Relaxed surfaces of BiAlO3 (R-3)

Miller indices refer to the conventional cell with roughly a = 5.0 Å, c = 20.6 Å. A slab's termination, or an adsorbate's site, needn't be the most stable one. Unless it was free, the lattice is the bulk crystal's, which may come from another functional.

A (0001) slab (4 Al, 4 Bi and 12 O atoms), relaxed in r2SCAN+rVV10:
20
Lattice="5.0306 0 0 -2.5153 4.3566 0 0 0 25.0235" pbc="T T F"
Bi 0 0 7.272
O 1.828 0 8.263
O -0.915 1.583 8.263
O 1.601 2.773 8.263
Al 2.515 1.452 9.295
Al 0 2.904 9.29
O 0.919 1.594 10.324
O -1.595 2.764 10.324
O 0.676 4.356 10.324
Bi 0 0 11.309
Bi 0 2.904 13.715
O 1.595 0.14 14.7
O 4.112 1.311 14.7
O 1.84 2.905 14.7
Al 0 0 15.733
Al 2.515 1.452 15.729
O 3.429 0.131 16.761
O 0.915 1.321 16.761
O 3.202 2.904 16.761
Bi 0 2.904 17.752

A (0001) slab (6 Al, 6 Bi and 18 O atoms), relaxed in r2SCAN+rVV10 with the first 10 atoms held:
30
Lattice="5.0306 0 0 -2.5153 4.3566 0 0 0 31.5018" pbc="T T F"
Bi 0 2.904 13.708
O 1.589 0.148 14.705
O 4.108 1.302 14.705
O 1.849 2.906 14.705
Al 2.515 1.452 15.746
Al 0 0 15.756
O 3.438 0.15 16.796
O 0.926 1.304 16.796
O 3.181 2.903 16.796
Bi 0 2.904 17.794
Bi 0 0 7.272
O 1.828 0 8.263
O -0.915 1.583 8.263
O 1.601 2.773 8.263
Al 2.515 1.452 9.295
Al 0 2.904 9.29
O 0.919 1.594 10.324
O -1.595 2.764 10.324
O 0.676 4.356 10.324
Bi 0 0 11.309
Bi 2.515 1.452 20.193
O -0.676 1.453 21.178
O 1.595 3.045 21.178
O -0.919 4.215 21.178
Al 0 0 22.207
Al 0 2.904 22.212
O 0.687 1.452 23.239
O -1.601 3.036 23.239
O 0.915 4.226 23.239
Bi 2.515 1.452 24.23
